Relaxed structures from a DFT study of Rh(acac)3 adsorbed on Rh(111) precovered with 23.5 B per nm²

They can include metastable forms and reference structures, such as a clean host or a free molecule. Learned potentials proposed many of the starting structures, and made any amorphous part.

A slab (B37C15H21O6Rh101), relaxed in rev-vdW-DF2 with the first 50 atoms held:
180
Lattice="13.4753 0 0 -6.7377 11.67 0 0 0 30" pbc="T T F"
Rh 0 1.556 6
Rh 2.695 1.556 6
Rh 5.39 1.556 6
Rh 8.085 1.556 6
Rh 10.78 1.556 6
Rh -1.347 3.89 6
Rh 1.348 3.89 6
Rh 4.043 3.89 6
Rh 6.738 3.89 6
Rh 9.433 3.89 6
Rh -2.695 6.224 6
Rh 0 6.224 6
Rh 2.695 6.224 6
Rh 5.39 6.224 6
Rh 8.085 6.224 6
Rh -4.043 8.558 6
Rh -1.347 8.558 6
Rh 1.348 8.558 6
Rh 4.043 8.558 6
Rh 6.738 8.558 6
Rh -5.39 10.892 6
Rh -2.695 10.892 6
Rh 0 10.892 6
Rh 2.695 10.892 6
Rh 5.39 10.892 6
Rh 1.348 0.778 8.2
Rh 4.043 0.778 8.2
Rh 6.738 0.778 8.2
Rh 9.433 0.778 8.2
Rh 12.128 0.778 8.2
Rh 0 3.112 8.2
Rh 2.695 3.112 8.2
Rh 5.39 3.112 8.2
Rh 8.085 3.112 8.2
Rh 10.78 3.112 8.2
Rh -1.347 5.446 8.2
Rh 1.348 5.446 8.2
Rh 4.043 5.446 8.2
Rh 6.738 5.446 8.2
Rh 9.433 5.446 8.2
Rh -2.695 7.78 8.2
Rh 0 7.78 8.2
Rh 2.695 7.78 8.2
Rh 5.39 7.78 8.2
Rh 8.085 7.78 8.2
Rh -4.043 10.114 8.2
Rh -1.347 10.114 8.2
Rh 1.348 10.114 8.2
Rh 4.043 10.114 8.2
Rh 6.738 10.114 8.2
Rh 4.012 2.336 10.334
Rh 2.676 4.67 10.349
Rh 6.729 6.995 10.345
Rh -5.383 9.323 10.33
Rh 5.383 9.332 10.346
Rh 6.721 11.643 10.332
Rh 2.687 0.003 10.427
Rh 5.368 0.017 10.371
Rh 8.077 0.004 10.391
Rh 10.773 0.005 10.394
Rh -1.345 2.338 10.373
Rh 1.341 2.336 10.378
Rh 6.756 2.348 10.36
Rh 9.43 2.341 10.385
Rh -0.005 4.666 10.394
Rh 5.391 4.668 10.37
Rh 8.081 4.661 10.376
Rh 10.774 4.668 10.384
Rh -4.025 6.991 10.357
Rh -1.345 7.011 10.369
Rh 1.342 7.005 10.376
Rh 4.046 6.992 10.368
Rh 2.689 9.34 10.36
Rh -2.669 9.352 10.402
Rh 0 9.357 10.354
Rh -0.012 1.467 12.512
Rh 5.363 1.682 12.48
Rh 4.018 3.915 12.492
Rh 8.108 6.245 12.51
Rh -4.004 8.496 12.545
Rh 8.083 1.623 12.637
Rh 10.766 1.567 12.641
Rh 9.38 3.866 12.637
Rh 0.042 6.169 12.588
Rh 2.714 6.233 12.619
Rh 4.005 8.503 12.566
Rh 6.717 8.519 12.61
Rh 1.389 8.555 12.595
Rh -5.443 10.808 12.556
Rh 5.343 6.199 12.746
Rh -2.7 6.253 12.737
Rh -1.328 8.558 12.734
Rh 5.391 10.822 12.687
Rh -0.119 11.011 12.656
Rh -1.408 3.851 12.789
Rh 6.78 3.943 12.823
Rh 2.68 10.939 12.811
Rh 2.698 1.466 12.906
Rh 1.337 3.808 12.875
Rh -2.781 10.848 13.009
B -0.162 2.905 14.022
B 0.042 9.469 13.996
B 5.14 0.453 14.136
B 2.834 4.733 14.165
B 10.509 4.654 14.16
B 1.375 5.585 14.231
B 8.227 8.933 14.18
B 11.899 0.627 14.3
B 6.946 0.699 14.3
B -1.391 5.348 14.252
B 7.464 7.427 14.337
B 2.957 9.374 14.265
B 1.371 0.439 14.366
B 4.34 2.108 14.368
B 5.602 7.829 14.36
B 4.753 9.206 14.408
B 1.158 10.706 14.376
B 4.214 10.756 14.438
B 8.605 0.622 14.49
B 10.211 0.646 14.481
B 5.765 3.095 14.539
B 5.738 4.809 14.499
B 7.693 5.546 14.456
B -1.383 7.098 14.512
B 0.272 7.822 14.503
B -2.584 8.167 14.475
B -3.551 9.428 14.518
B -4.621 10.658 14.485
B 2.765 2.924 14.64
B -0.109 1.314 14.72
B 1.307 2.194 14.67
B 4.189 3.857 14.685
B 6.209 6.366 14.804
B 1.412 9.027 14.847
B -0.027 6.196 14.851
B 9.057 4.725 15.019
B 5.778 1.552 15.317
H 3.204 0.212 16.104
H -1.887 3.417 16.091
H 11.372 1.744 16.734
C 9.118 4.346 16.742
O 5.767 1.339 16.812
C 11.111 2.799 16.867
C 9.634 2.984 16.894
H 8.252 6.858 16.939
H 9.903 5.086 16.964
C 3.541 0.442 17.133
O 8.922 1.957 17.062
C 5.004 0.305 17.296
H 3.244 1.482 17.34
C 7.858 4.769 17.373
H 1.229 9.118 17.53
C 7.671 6.234 17.631
H 6.609 6.503 17.579
H 11.494 3.143 17.845
O 6.93 4.011 17.769
H -3.726 11.424 17.805
C -1.142 10.9 17.902
H -1.783 10.038 18.096
Rh 7.228 2.046 18.152
C 0.216 10.798 18.322
C 0.831 9.447 18.51
O 7.703 0.126 18.58
H 8.024 6.425 18.661
H 0.085 8.703 18.82
H 1.664 9.491 19.221
O 5.627 2.108 19.358
O 8.543 2.667 19.527
C 5.696 2.562 20.551
C 8.167 3.012 20.707
H 3.705 3.316 20.724
H 9.812 4.325 21.1
H 3.891 1.629 21.225
C 6.861 2.99 21.214
C 4.368 2.619 21.259
C 9.302 3.478 21.582
H 10.041 2.669 21.68
H 6.735 3.334 22.239
H 4.467 2.942 22.301
H 8.959 3.78 22.578

A slab (B37C15H21O6Rh101), relaxed in rev-vdW-DF2 with the first 50 atoms held:
180
Lattice="13.4753 0 0 -6.7377 11.67 0 0 0 30" pbc="T T F"
Rh 0 1.556 6
Rh 2.695 1.556 6
Rh 5.39 1.556 6
Rh 8.085 1.556 6
Rh 10.78 1.556 6
Rh -1.347 3.89 6
Rh 1.348 3.89 6
Rh 4.043 3.89 6
Rh 6.738 3.89 6
Rh 9.433 3.89 6
Rh -2.695 6.224 6
Rh 0 6.224 6
Rh 2.695 6.224 6
Rh 5.39 6.224 6
Rh 8.085 6.224 6
Rh -4.043 8.558 6
Rh -1.347 8.558 6
Rh 1.348 8.558 6
Rh 4.043 8.558 6
Rh 6.738 8.558 6
Rh -5.39 10.892 6
Rh -2.695 10.892 6
Rh 0 10.892 6
Rh 2.695 10.892 6
Rh 5.39 10.892 6
Rh 1.348 0.778 8.2
Rh 4.043 0.778 8.2
Rh 6.738 0.778 8.2
Rh 9.433 0.778 8.2
Rh 12.128 0.778 8.2
Rh 0 3.112 8.2
Rh 2.695 3.112 8.2
Rh 5.39 3.112 8.2
Rh 8.085 3.112 8.2
Rh 10.78 3.112 8.2
Rh -1.347 5.446 8.2
Rh 1.348 5.446 8.2
Rh 4.043 5.446 8.2
Rh 6.738 5.446 8.2
Rh 9.433 5.446 8.2
Rh -2.695 7.78 8.2
Rh 0 7.78 8.2
Rh 2.695 7.78 8.2
Rh 5.39 7.78 8.2
Rh 8.085 7.78 8.2
Rh -4.043 10.114 8.2
Rh -1.347 10.114 8.2
Rh 1.348 10.114 8.2
Rh 4.043 10.114 8.2
Rh 6.738 10.114 8.2
Rh 4.007 2.335 10.326
Rh 2.68 4.672 10.346
Rh -5.38 9.331 10.332
Rh -0.002 9.353 10.35
Rh 6.726 11.639 10.341
Rh 2.69 0.003 10.433
Rh 5.369 0.01 10.36
Rh 8.081 0.001 10.382
Rh 10.778 0.005 10.398
Rh -1.343 2.335 10.368
Rh 1.343 2.335 10.378
Rh 6.75 2.342 10.352
Rh 9.428 2.339 10.375
Rh -0.004 4.669 10.386
Rh 5.389 4.669 10.359
Rh 8.081 4.672 10.377
Rh 10.774 4.671 10.372
Rh -1.359 7.008 10.379
Rh 1.337 7.006 10.378
Rh 4.044 6.998 10.366
Rh 6.729 6.995 10.364
Rh 9.432 6.987 10.387
Rh -2.672 9.347 10.402
Rh 2.692 9.342 10.36
Rh 5.39 9.331 10.354
Rh -0.005 1.473 12.512
Rh 5.341 1.658 12.465
Rh 4.029 3.918 12.483
Rh 8.082 1.627 12.616
Rh 10.775 1.585 12.644
Rh 9.407 3.857 12.613
Rh 0.047 6.179 12.585
Rh 2.721 6.242 12.615
Rh 8.07 6.206 12.611
Rh -4.021 8.527 12.551
Rh 4.003 8.52 12.561
Rh 6.736 8.523 12.599
Rh 1.388 8.562 12.598
Rh -5.441 10.828 12.604
Rh -0.108 11.013 12.639
Rh -1.339 3.844 12.739
Rh 6.745 3.893 12.681
Rh -1.332 8.554 12.72
Rh 5.395 10.834 12.708
Rh 5.356 6.212 12.762
Rh -2.713 6.25 12.823
Rh 2.689 10.963 12.81
Rh 2.7 1.483 12.903
Rh 1.367 3.818 12.859
Rh -2.757 10.868 13.005
B -0.12 2.922 14.021
B 0.025 9.479 13.982
B 5.154 0.484 14.15
B 10.681 4.496 14.128
B 2.862 4.734 14.156
B 1.396 5.582 14.216
B -5.254 9.118 14.161
B 6.962 0.71 14.269
B 11.913 0.661 14.32
B 9.2 5.247 14.267
B -1.327 5.299 14.31
B 5.58 7.882 14.322
B 2.914 9.4 14.252
B 1.423 0.478 14.425
B 4.391 2.136 14.412
B 5.843 4.826 14.441
B -2.597 8.121 14.443
B 4.678 9.222 14.433
B 1.161 10.713 14.363
B 4.209 10.792 14.448
B 8.619 0.631 14.475
B 10.226 0.689 14.512
B 5.801 3.148 14.517
B -1.365 7.078 14.503
B 7.367 7.708 14.544
B 0.268 7.831 14.502
B -3.519 9.429 14.487
B -4.51 10.74 14.508
B -0.082 1.338 14.731
B 1.335 2.227 14.693
B 2.807 2.927 14.66
B 4.224 3.877 14.671
B 6.285 6.42 14.74
B 7.95 6.123 14.78
B 1.382 9.047 14.85
B 0.004 6.198 14.857
B 5.845 1.579 15.315
H 3.619 6.714 15.97
H 8.21 3.131 16.109
H -1.938 10.706 16.489
H 2.152 7.344 16.78
C 3.124 6.865 16.939
H 6.681 0.465 17.016
C 6.028 1.352 16.99
H -3.584 11.201 17.009
H 8.73 1.747 17.073
C 8.19 2.704 17.13
C -2.514 11.252 17.248
C 4.657 1.003 17.405
C 6.767 2.517 17.544
H 3.769 7.543 17.525
O 4.073 4.85 17.649
C 3.012 5.571 17.683
O 3.806 1.816 17.842
H 8.692 3.406 17.806
H 0.97 5.9 18.175
H -2.357 10.762 18.226
O 6.282 3.377 18.313
C 1.823 5.25 18.364
Rh 4.369 3.395 18.979
C 1.618 4.185 19.247
H -0.145 2.988 19.302
H -0.458 4.727 19.553
O 2.512 3.369 19.692
C 0.235 3.908 19.775
O 4.827 4.902 20.196
O 4.825 1.925 20.283
H 0.274 3.73 20.858
C 5.24 4.703 21.393
C 5.236 2.186 21.469
H 6.35 6.514 21.638
H 6.236 0.319 21.786
C 5.438 3.462 22.02
C 5.536 5.975 22.145
H 4.652 6.628 22.123
C 5.51 0.962 22.305
H 4.582 0.382 22.412
H 5.793 3.493 23.048
H 5.824 5.782 23.185
H 5.896 1.216 23.298

A slab (B37C15H21O6Rh101), relaxed in rev-vdW-DF2 with the first 50 atoms held:
180
Lattice="13.4753 0 0 -6.7377 11.67 0 0 0 30" pbc="T T F"
Rh 0 1.556 6
Rh 2.695 1.556 6
Rh 5.39 1.556 6
Rh 8.085 1.556 6
Rh 10.78 1.556 6
Rh -1.347 3.89 6
Rh 1.348 3.89 6
Rh 4.043 3.89 6
Rh 6.738 3.89 6
Rh 9.433 3.89 6
Rh -2.695 6.224 6
Rh 0 6.224 6
Rh 2.695 6.224 6
Rh 5.39 6.224 6
Rh 8.085 6.224 6
Rh -4.043 8.558 6
Rh -1.347 8.558 6
Rh 1.348 8.558 6
Rh 4.043 8.558 6
Rh 6.738 8.558 6
Rh -5.39 10.892 6
Rh -2.695 10.892 6
Rh 0 10.892 6
Rh 2.695 10.892 6
Rh 5.39 10.892 6
Rh 1.348 0.778 8.2
Rh 4.043 0.778 8.2
Rh 6.738 0.778 8.2
Rh 9.433 0.778 8.2
Rh 12.128 0.778 8.2
Rh 0 3.112 8.2
Rh 2.695 3.112 8.2
Rh 5.39 3.112 8.2
Rh 8.085 3.112 8.2
Rh 10.78 3.112 8.2
Rh -1.347 5.446 8.2
Rh 1.348 5.446 8.2
Rh 4.043 5.446 8.2
Rh 6.738 5.446 8.2
Rh 9.433 5.446 8.2
Rh -2.695 7.78 8.2
Rh 0 7.78 8.2
Rh 2.695 7.78 8.2
Rh 5.39 7.78 8.2
Rh 8.085 7.78 8.2
Rh -4.043 10.114 8.2
Rh -1.347 10.114 8.2
Rh 1.348 10.114 8.2
Rh 4.043 10.114 8.2
Rh 6.738 10.114 8.2
Rh -5.383 9.332 10.33
Rh -0.002 9.346 10.337
Rh 5.379 9.336 10.344
Rh 6.728 11.642 10.349
Rh 2.69 0.007 10.44
Rh 5.372 0.009 10.361
Rh 8.084 0.006 10.372
Rh 10.777 0.004 10.398
Rh -1.341 2.335 10.373
Rh 1.343 2.333 10.383
Rh 4.027 2.341 10.362
Rh 9.432 2.334 10.359
Rh 6.753 2.355 10.352
Rh -2.697 4.676 10.358
Rh -0.002 4.664 10.39
Rh 2.685 4.662 10.363
Rh 5.388 4.666 10.377
Rh 8.079 4.669 10.373
Rh -4.038 6.996 10.371
Rh -1.36 7.009 10.37
Rh 1.335 7.004 10.368
Rh 4.037 6.994 10.362
Rh 6.729 6.994 10.351
Rh -2.674 9.347 10.398
Rh 2.69 9.342 10.361
Rh -0.002 1.475 12.529
Rh 5.4 1.601 12.502
Rh 9.422 3.846 12.549
Rh 4.035 3.913 12.55
Rh -4.027 8.51 12.547
Rh 8.091 1.625 12.609
Rh 10.77 1.572 12.643
Rh 0.021 6.185 12.568
Rh 8.09 6.249 12.595
Rh 2.7 6.257 12.601
Rh 3.991 8.514 12.581
Rh 6.695 8.522 12.57
Rh 1.374 8.568 12.596
Rh -5.463 10.805 12.618
Rh -0.058 10.992 12.57
Rh 5.33 6.226 12.729
Rh -1.338 8.568 12.739
Rh 5.386 10.838 12.712
Rh -1.381 3.861 12.76
Rh 6.765 3.962 12.795
Rh -2.711 6.257 12.769
Rh 2.68 10.953 12.825
Rh 1.344 3.836 12.882
Rh -2.773 10.82 12.921
Rh 2.699 1.509 12.991
B -0.17 2.926 14.023
B -0.003 9.527 13.997
B 4.343 0.686 14.109
B 10.577 4.579 14.149
B 8.175 9.001 14.141
B 2.788 4.856 14.185
B 1.328 5.663 14.207
B 6.988 0.712 14.259
B 11.909 0.651 14.328
B 8.959 4.94 14.295
B -1.399 5.325 14.314
B 7.355 7.506 14.344
B 5.556 7.823 14.285
B 2.931 9.393 14.277
B 1.38 0.488 14.446
B 4.725 9.219 14.421
B 1.095 10.777 14.368
B 8.645 0.665 14.47
B 10.242 0.681 14.535
B 4.197 2.346 14.488
B 5.65 3.268 14.487
B 5.749 4.975 14.481
B -1.432 7.103 14.49
B 0.226 7.862 14.458
B -2.626 8.177 14.456
B -3.602 9.43 14.534
B -4.59 10.722 14.541
B 4.207 10.775 14.464
B 7.523 5.656 14.552
B 5.679 1.591 14.749
B 1.286 2.255 14.736
B 2.66 3.136 14.75
B -0.113 1.353 14.752
B 4.137 4.053 14.753
B 1.374 9.081 14.827
B -0.066 6.239 14.852
B 6.219 6.505 15.263
H 3.36 6.921 15.822
H 8.574 7.56 16.662
H -0.777 11.491 16.789
C 3.552 7.058 16.901
C 6.073 6.661 16.96
H 3.771 8.126 17.043
H 9.413 6.044 17.148
H 6.152 7.754 17.068
H 4.305 0.327 17.182
C 4.706 6.207 17.318
C 8.593 6.735 17.386
H 2.649 6.761 17.447
C 7.296 5.99 17.46
C 5.284 0.092 17.617
O 5.445 2.428 17.929
O 7.341 4.826 17.936
O 4.426 5.135 17.91
H -1.538 10.894 18.285
C 5.835 1.283 18.354
H 8.777 7.149 18.395
Rh 5.777 4.098 19.001
C 6.733 1.052 19.415
H 7.004 0.013 19.594
O 6.03 5.813 20.023
O 4.291 3.397 20.128
C 7.328 2.006 20.242
O 7.088 3.27 20.25
H 5.504 8.248 20.856
H 9.335 2.018 20.972
H 1.796 3.318 21.045
C 5.265 6.125 21.005
C 3.789 4.086 21.084
H 8.461 0.495 21.307
C 8.363 1.585 21.253
C 4.211 5.355 21.518
C 5.582 7.463 21.623
C 2.624 3.415 21.764
H 6.623 7.462 21.98
H 2.91 2.398 22.066
H 8.101 1.984 22.243
H 3.662 5.785 22.353
H 4.913 7.703 22.456
H 2.278 3.977 22.639

A slab (B37C15H21O6Rh101), relaxed in rev-vdW-DF2 with the first 50 atoms held:
180
Lattice="13.4753 0 0 -6.7377 11.67 0 0 0 30" pbc="T T F"
Rh 0 1.556 6
Rh 2.695 1.556 6
Rh 5.39 1.556 6
Rh 8.085 1.556 6
Rh 10.78 1.556 6
Rh -1.347 3.89 6
Rh 1.348 3.89 6
Rh 4.043 3.89 6
Rh 6.738 3.89 6
Rh 9.433 3.89 6
Rh -2.695 6.224 6
Rh 0 6.224 6
Rh 2.695 6.224 6
Rh 5.39 6.224 6
Rh 8.085 6.224 6
Rh -4.043 8.558 6
Rh -1.347 8.558 6
Rh 1.348 8.558 6
Rh 4.043 8.558 6
Rh 6.738 8.558 6
Rh -5.39 10.892 6
Rh -2.695 10.892 6
Rh 0 10.892 6
Rh 2.695 10.892 6
Rh 5.39 10.892 6
Rh 1.348 0.778 8.2
Rh 4.043 0.778 8.2
Rh 6.738 0.778 8.2
Rh 9.433 0.778 8.2
Rh 12.128 0.778 8.2
Rh 0 3.112 8.2
Rh 2.695 3.112 8.2
Rh 5.39 3.112 8.2
Rh 8.085 3.112 8.2
Rh 10.78 3.112 8.2
Rh -1.347 5.446 8.2
Rh 1.348 5.446 8.2
Rh 4.043 5.446 8.2
Rh 6.738 5.446 8.2
Rh 9.433 5.446 8.2
Rh -2.695 7.78 8.2
Rh 0 7.78 8.2
Rh 2.695 7.78 8.2
Rh 5.39 7.78 8.2
Rh 8.085 7.78 8.2
Rh -4.043 10.114 8.2
Rh -1.347 10.114 8.2
Rh 1.348 10.114 8.2
Rh 4.043 10.114 8.2
Rh 6.738 10.114 8.2
Rh 6.752 2.347 10.348
Rh -5.382 9.337 10.335
Rh 0.001 9.339 10.344
Rh 2.698 9.345 10.345
Rh 5.387 9.334 10.349
Rh 6.731 11.643 10.345
Rh 2.695 0.008 10.431
Rh 5.385 0 10.371
Rh 8.087 0.002 10.372
Rh 10.781 0.009 10.392
Rh -1.34 2.337 10.365
Rh 1.348 2.335 10.38
Rh 4.033 2.338 10.362
Rh 9.432 2.342 10.37
Rh -0.002 4.662 10.383
Rh 2.687 4.662 10.362
Rh 5.386 4.668 10.374
Rh 8.076 4.674 10.375
Rh 10.772 4.673 10.367
Rh -1.36 7.008 10.373
Rh 1.339 6.997 10.354
Rh 4.045 7 10.364
Rh 6.725 7 10.361
Rh 9.431 6.993 10.383
Rh -2.676 9.345 10.394
Rh -0.003 1.487 12.522
Rh 5.397 1.571 12.514
Rh 4.039 3.911 12.546
Rh 8.081 1.624 12.605
Rh 10.771 1.598 12.628
Rh 9.387 3.864 12.604
Rh 0.028 6.188 12.572
Rh 8.055 6.215 12.596
Rh 2.718 6.255 12.595
Rh -4.045 8.534 12.551
Rh 1.393 8.544 12.603
Rh 3.981 8.544 12.557
Rh 6.712 8.541 12.592
Rh -5.46 10.839 12.631
Rh -0.036 10.968 12.601
Rh -1.356 3.861 12.727
Rh 6.728 3.904 12.683
Rh 5.351 6.236 12.749
Rh -1.334 8.571 12.739
Rh 5.386 10.857 12.693
Rh -2.729 6.265 12.795
Rh 2.688 10.972 12.799
Rh 1.361 3.849 12.886
Rh -2.76 10.826 12.893
Rh 2.706 1.522 12.973
B -0.154 2.935 14.012
B 0.037 9.507 14.026
B 4.331 0.671 14.12
B 10.654 4.531 14.098
B 8.189 9.153 14.139
B 2.817 4.871 14.2
B 1.35 5.666 14.227
B 2.791 9.41 14.216
B 6.999 0.696 14.268
B 11.925 0.664 14.303
B -1.346 5.327 14.274
B 9.169 5.272 14.253
B 0.196 7.854 14.285
B 5.537 7.92 14.315
B -2.643 8.151 14.439
B 1.155 10.769 14.396
B 4.213 10.804 14.448
B 1.406 0.513 14.453
B 8.659 0.679 14.462
B 10.254 0.7 14.498
B 4.209 2.334 14.48
B 5.681 3.24 14.495
B 5.81 4.894 14.452
B -1.44 7.093 14.507
B 7.331 7.755 14.544
B 4.564 9.21 14.473
B -3.562 9.451 14.496
B -4.507 10.784 14.536
B -0.102 1.362 14.746
B 1.291 2.272 14.735
B 2.67 3.137 14.733
B 4.145 4.025 14.748
B 6.26 6.47 14.741
B 5.68 1.556 14.774
B 7.926 6.166 14.761
B -0.046 6.265 14.847
B 1.31 9.165 15.148
H 2.96 6.949 15.968
H 10.147 2.768 16.061
H -1.232 10.69 16.259
H -1.722 3.266 16.697
H -1.407 8.984 16.729
C 1.251 8.891 16.828
C 3.269 7.352 16.944
H 0.714 7.932 16.896
C 10.755 2.899 16.966
H 4.361 7.395 17.015
C -1.049 9.963 17.073
C 2.672 8.693 17.214
C 0.41 9.967 17.408
H 10.256 3.664 17.584
O 9.749 0.904 17.665
C 10.812 1.616 17.742
H 2.881 6.66 17.715
O 3.407 9.561 17.735
H -1.628 10.305 17.941
O 0.813 10.912 18.128
H -0.656 1.962 18.351
C 11.962 1.305 18.49
Rh 2.68 11.046 18.901
C 12.12 0.245 19.387
H 7.158 10.753 19.589
H 0.68 0.83 19.847
O 4.476 11.076 19.759
C 6.725 11.668 20.022
O 8.801 0.801 20.144
O 2.2 9.495 20.097
H 6.608 11.497 21.101
C 1.654 9.68 21.243
C 8.294 0.526 21.288
H 0.606 7.819 21.402
H 7.173 2.336 21.508
C 1.344 10.917 21.829
C 1.334 8.406 21.983
C 7.903 1.746 22.082
H 2.244 7.797 22.073
H 8.788 2.383 22.23
H 0.891 10.883 22.818
H 0.923 8.599 22.98
H 7.476 1.485 23.056

A slab (B37Rh100), relaxed in rev-vdW-DF2 with the first 50 atoms held:
137
Lattice="13.4753 0 0 -6.7377 11.67 0 0 0 30" pbc="T T F"
Rh 0 1.556 6
Rh 2.695 1.556 6
Rh 5.39 1.556 6
Rh 8.085 1.556 6
Rh 10.78 1.556 6
Rh -1.347 3.89 6
Rh 1.348 3.89 6
Rh 4.043 3.89 6
Rh 6.738 3.89 6
Rh 9.433 3.89 6
Rh -2.695 6.224 6
Rh 0 6.224 6
Rh 2.695 6.224 6
Rh 5.39 6.224 6
Rh 8.085 6.224 6
Rh -4.043 8.558 6
Rh -1.347 8.558 6
Rh 1.348 8.558 6
Rh 4.043 8.558 6
Rh 6.738 8.558 6
Rh -5.39 10.892 6
Rh -2.695 10.892 6
Rh 0 10.892 6
Rh 2.695 10.892 6
Rh 5.39 10.892 6
Rh 1.348 0.778 8.2
Rh 4.043 0.778 8.2
Rh 6.738 0.778 8.2
Rh 9.433 0.778 8.2
Rh 12.128 0.778 8.2
Rh 0 3.112 8.2
Rh 2.695 3.112 8.2
Rh 5.39 3.112 8.2
Rh 8.085 3.112 8.2
Rh 10.78 3.112 8.2
Rh -1.347 5.446 8.2
Rh 1.348 5.446 8.2
Rh 4.043 5.446 8.2
Rh 6.738 5.446 8.2
Rh 9.433 5.446 8.2
Rh -2.695 7.78 8.2
Rh 0 7.78 8.2
Rh 2.695 7.78 8.2
Rh 5.39 7.78 8.2
Rh 8.085 7.78 8.2
Rh -4.043 10.114 8.2
Rh -1.347 10.114 8.2
Rh 1.348 10.114 8.2
Rh 4.043 10.114 8.2
Rh 6.738 10.114 8.2
Rh 4.02 2.341 10.347
Rh 6.76 2.338 10.326
Rh -5.378 9.335 10.332
Rh 0 9.347 10.344
Rh 6.727 11.641 10.342
Rh 2.695 0.002 10.425
Rh 5.374 0.007 10.356
Rh 10.779 0.005 10.396
Rh -1.342 2.336 10.364
Rh 1.349 2.338 10.382
Rh 9.427 2.337 10.373
Rh -0.002 4.671 10.386
Rh 2.688 4.67 10.363
Rh 5.39 4.667 10.385
Rh 8.078 4.675 10.364
Rh 10.774 4.672 10.368
Rh -1.359 7.009 10.373
Rh 1.337 7.005 10.374
Rh 4.047 6.995 10.377
Rh 6.726 7.001 10.361
Rh 9.433 6.993 10.386
Rh -2.674 9.349 10.409
Rh 2.696 9.34 10.361
Rh 5.391 9.331 10.354
Rh 1.345 11.668 10.377
Rh -0.009 1.481 12.506
Rh 5.382 1.652 12.452
Rh 8.084 1.623 12.609
Rh 10.77 1.587 12.632
Rh 4.035 3.919 12.561
Rh 9.408 3.863 12.603
Rh 0.043 6.186 12.58
Rh 8.078 6.202 12.571
Rh 2.723 6.25 12.612
Rh -4.021 8.533 12.571
Rh 4.01 8.524 12.57
Rh 6.745 8.534 12.585
Rh 1.392 8.565 12.596
Rh -5.441 10.831 12.612
Rh -0.099 11 12.62
Rh -1.352 3.859 12.732
Rh 6.742 3.899 12.651
Rh -1.33 8.561 12.717
Rh 5.389 10.839 12.711
Rh 2.692 1.492 12.85
Rh 5.365 6.216 12.787
Rh -2.713 6.262 12.801
Rh 2.68 10.965 12.808
Rh 1.362 3.833 12.88
Rh -2.751 10.884 13.002
B -0.167 2.922 14.017
B 0.025 9.478 13.983
B 10.663 4.515 14.121
B 5.035 0.527 14.16
B 2.835 4.812 14.211
B 1.361 5.624 14.218
B -5.234 9.185 14.178
B 6.972 0.656 14.269
B 11.892 0.663 14.315
B 4.327 2.263 14.34
B -1.344 5.316 14.302
B 9.182 5.265 14.252
B 5.592 7.954 14.327
B 2.914 9.406 14.263
B 1.411 0.502 14.422
B 6.409 4.922 14.427
B 4.677 9.268 14.436
B 1.145 10.726 14.367
B 4.179 10.821 14.444
B 8.626 0.648 14.478
B 10.221 0.727 14.516
B -1.386 7.098 14.498
B 0.269 7.829 14.494
B -2.595 8.164 14.452
B -3.499 9.479 14.51
B -4.485 10.792 14.519
B 2.711 2.919 14.612
B 7.455 7.767 14.557
B -0.117 1.327 14.725
B 1.261 2.227 14.684
B 6.32 6.547 14.708
B 5.877 1.776 14.85
B 5.678 3.435 14.758
B 4.055 3.893 14.817
B 7.905 6.11 14.771
B 1.382 9.053 14.85
B -0.029 6.215 14.87
